Relaxed structures: Fm-3m Ag(110) on Pnma LaScO3(001)

4 cells of Ag(110) on 1 of LaScO3(001), with [1-10] along [100]; the film is strained by +0.2% and −1.0% in the plane and +0.7% along its normal. The learned potential PET-MAD placed the film on the substrate, for up to three pairs of terminations. DFT then relaxed up to 6 Å on each side of the interface, with the rest of the substrate held and the rest of the film rigid, and the same atoms of each slab alone.

The interface (Ag32La14O42Sc14), relaxed in r2SCAN+rVV10:
102
Lattice="5.7861 0 0 0 8.0829 0 0 0 44.8" pbc="T T F"
O 2.027 0.126 7.021
O 2.025 3.919 7.017
O 0.11 6.065 7.461
La 3.05 2.028 7.834
La 2.761 6.067 7.76
Sc 0.2 4.091 7.917
Sc 0.201 8.038 7.919
O 5.535 2.023 8.06
O 4.121 4.442 9.026
O 4.125 7.679 9.029
O 1.125 7.756 9.649
O 1.122 4.363 9.653
O 2.673 2.022 10.13
La 5.508 6.062 10.604
Sc 2.917 4.045 10.689
Sc 2.918 8.081 10.689
La 0.252 2.023 10.753
O 3.098 6.063 11.249
O 4.594 0.462 11.863
O 4.593 3.58 11.863
O 1.713 0.427 12.364
O 1.713 3.614 12.364
O 0.188 6.062 12.956
Sc 0 0 13.52
La 3.147 2.021 13.458
Sc 0 4.041 13.52
La 2.639 6.062 13.582
O 5.598 2.021 14.084
O 4.073 4.469 14.677
O 4.073 7.655 14.677
O 1.18 4.469 15.2
O 1.18 7.655 15.2
O 2.705 2.021 15.792
La 5.532 6.062 16.294
Sc 2.893 0 16.357
La 0.254 2.021 16.419
Sc 2.893 4.041 16.357
O 3.081 6.062 16.921
O 4.606 0.427 17.513
O 4.606 3.614 17.513
O 1.713 0.427 18.036
O 1.713 3.614 18.036
O 0.188 6.062 18.629
La 3.147 2.021 19.131
Sc 0 0 19.193
Sc 0 4.041 19.193
La 2.639 6.062 19.255
O 5.598 2.021 19.757
O 4.073 4.469 20.349
O 4.073 7.655 20.349
O 1.205 4.451 20.858
O 1.205 7.674 20.858
O 2.733 2.021 21.513
La 5.532 6.062 21.949
Sc 2.895 0.006 22.032
Sc 2.895 4.037 22.032
La 0.276 2.021 22.107
O 3.041 6.063 22.57
O 4.738 0.228 23.002
O 4.738 3.815 23.002
O 1.748 0.393 23.782
O 1.748 3.65 23.781
O 0.244 6.063 24.478
Sc 5.658 0.027 24.753
Sc 5.659 4.016 24.753
La 2.678 6.065 24.859
O 5.507 2.022 25.048
La 3.024 2.023 25.081
O 3.851 4.231 25.693
O 3.851 7.898 25.695
Ag 1.429 0.013 27.806
Ag 1.429 4.066 27.806
Ag 4.346 4.095 27.831
Ag 4.346 8.067 27.831
Ag 2.878 2.039 29.145
Ag 5.779 2.039 29.144
Ag 0.012 6.081 29.184
Ag 2.866 6.081 29.209
Ag 4.334 0.027 30.638
Ag 4.334 4.054 30.638
Ag 1.435 0.034 30.665
Ag 1.436 4.047 30.665
Ag 2.883 2.041 32.098
Ag 5.774 2.041 32.096
Ag 2.882 6.082 32.101
Ag 5.778 6.082 32.103
Ag 1.435 0.02 33.573
Ag 4.328 0.02 33.573
Ag 1.435 4.062 33.573
Ag 4.328 4.062 33.573
Ag 2.885 2.041 35.006
Ag 5.779 2.041 35.006
Ag 2.885 6.082 35.006
Ag 5.779 6.082 35.006
Ag 1.438 0.02 36.507
Ag 4.331 0.02 36.507
Ag 1.438 4.062 36.507
Ag 4.331 4.062 36.507
Ag 2.882 2.041 37.847
Ag 5.775 2.041 37.847
Ag 2.882 6.083 37.847
Ag 5.775 6.083 37.847

The strained slab of Fm-3m Ag(110) alone (Ag32), relaxed in r2SCAN+rVV10:
32
Lattice="5.7861 0 0 0 8.0829 0 0 0 23.04" pbc="T T F"
Ag 1.416 0.025 6.519
Ag 4.309 0.025 6.519
Ag 1.416 4.067 6.519
Ag 4.309 4.067 6.519
Ag 2.864 2.046 7.86
Ag 5.757 2.046 7.86
Ag 2.864 6.087 7.86
Ag 5.757 6.087 7.86
Ag 1.418 0.024 9.36
Ag 4.311 0.024 9.36
Ag 1.418 4.066 9.36
Ag 4.311 4.066 9.36
Ag 2.864 2.045 10.793
Ag 5.757 2.045 10.793
Ag 2.864 6.086 10.793
Ag 5.757 6.086 10.793
Ag 1.416 0.023 12.247
Ag 4.309 0.023 12.247
Ag 1.416 4.065 12.247
Ag 4.309 4.065 12.247
Ag 2.866 2.044 13.68
Ag 5.759 2.044 13.68
Ag 2.866 6.086 13.68
Ag 5.759 6.086 13.68
Ag 1.419 0.024 15.181
Ag 4.311 0.024 15.181
Ag 1.419 4.065 15.181
Ag 4.311 4.065 15.181
Ag 2.863 2.044 16.521
Ag 5.756 2.044 16.521
Ag 2.863 6.086 16.521
Ag 5.756 6.086 16.521

The interface (Ag32La14O42Sc14), relaxed in r2SCAN+rVV10:
102
Lattice="5.7861 0 0 0 8.0829 0 0 0 44.8" pbc="T T F"
O 3.635 0.083 6.923
O 1.977 3.937 6.991
O 0.246 6.12 7.434
La 2.69 6.165 7.834
La 3.037 2.162 7.882
Sc 0.191 4.121 7.909
Sc 5.449 8.001 7.881
O 5.593 2.027 8.163
O 4.074 4.418 8.957
O 4.284 7.495 9.366
O 1.315 7.734 9.407
O 1.11 4.314 9.665
O 2.726 2.021 10.193
La 0.249 2.026 10.746
Sc 2.928 4.052 10.73
La 5.61 6.052 10.668
Sc 2.899 8.072 10.752
O 3.047 6.041 11.313
O 4.588 0.496 11.941
O 4.627 3.619 11.861
O 1.713 0.427 12.403
O 1.713 3.614 12.403
O 0.188 6.062 12.996
La 3.147 2.021 13.498
Sc 0 0 13.56
Sc 0 4.041 13.56
La 2.639 6.062 13.622
O 5.598 2.021 14.124
O 4.073 4.469 14.717
O 4.073 7.655 14.717
O 1.18 4.469 15.24
O 1.18 7.655 15.24
O 2.705 2.021 15.832
La 5.532 6.062 16.334
Sc 2.893 0 16.396
Sc 2.893 4.041 16.396
La 0.254 2.021 16.459
O 3.081 6.062 16.96
O 4.606 0.427 17.553
O 4.606 3.614 17.553
O 1.713 0.427 18.076
O 1.713 3.614 18.076
O 0.188 6.062 18.668
Sc 0 0 19.232
La 3.147 2.021 19.17
Sc 0 4.041 19.232
La 2.639 6.062 19.295
O 5.598 2.021 19.797
O 4.073 4.469 20.389
O 4.073 7.655 20.389
O 1.159 4.434 20.939
O 1.194 7.606 20.854
O 2.79 2.036 21.514
Sc 2.876 0.004 22.041
La 0.174 2.038 22.134
Sc 2.88 4.033 22.06
La 5.545 6.058 22.057
O 3.021 6.057 22.596
O 4.697 3.786 23.128
O 4.456 0.283 23.419
O 1.495 0.565 23.436
O 1.746 3.666 23.837
O 0.221 6.06 24.537
Sc 0.248 0.074 24.893
La 3.09 1.954 24.943
Sc 5.685 3.98 24.892
La 2.744 5.945 24.913
O 5.542 1.985 25.256
O 3.86 4.154 25.76
O 2.115 8.023 25.858
Ag 1.397 3.94 27.879
Ag 4.31 3.93 27.923
Ag 1.365 7.955 27.942
Ag 4.298 7.953 27.883
Ag 5.741 5.944 29.247
Ag 2.849 1.908 29.256
Ag 5.737 1.906 29.255
Ag 2.847 5.942 29.276
Ag 4.301 3.921 30.734
Ag 1.405 7.971 30.742
Ag 4.296 7.963 30.747
Ag 1.4 3.919 30.752
Ag 2.854 1.901 32.193
Ag 5.746 1.901 32.192
Ag 2.853 5.942 32.189
Ag 5.747 5.942 32.185
Ag 1.409 3.921 33.662
Ag 4.302 3.921 33.662
Ag 1.409 7.962 33.662
Ag 4.302 7.962 33.662
Ag 2.859 1.901 35.095
Ag 5.752 1.901 35.095
Ag 2.859 5.942 35.095
Ag 5.752 5.942 35.095
Ag 1.411 3.921 36.595
Ag 4.304 3.921 36.595
Ag 1.411 7.963 36.595
Ag 4.304 7.963 36.595
Ag 2.855 1.901 37.935
Ag 5.748 1.901 37.935
Ag 2.855 5.942 37.935
Ag 5.748 5.942 37.935
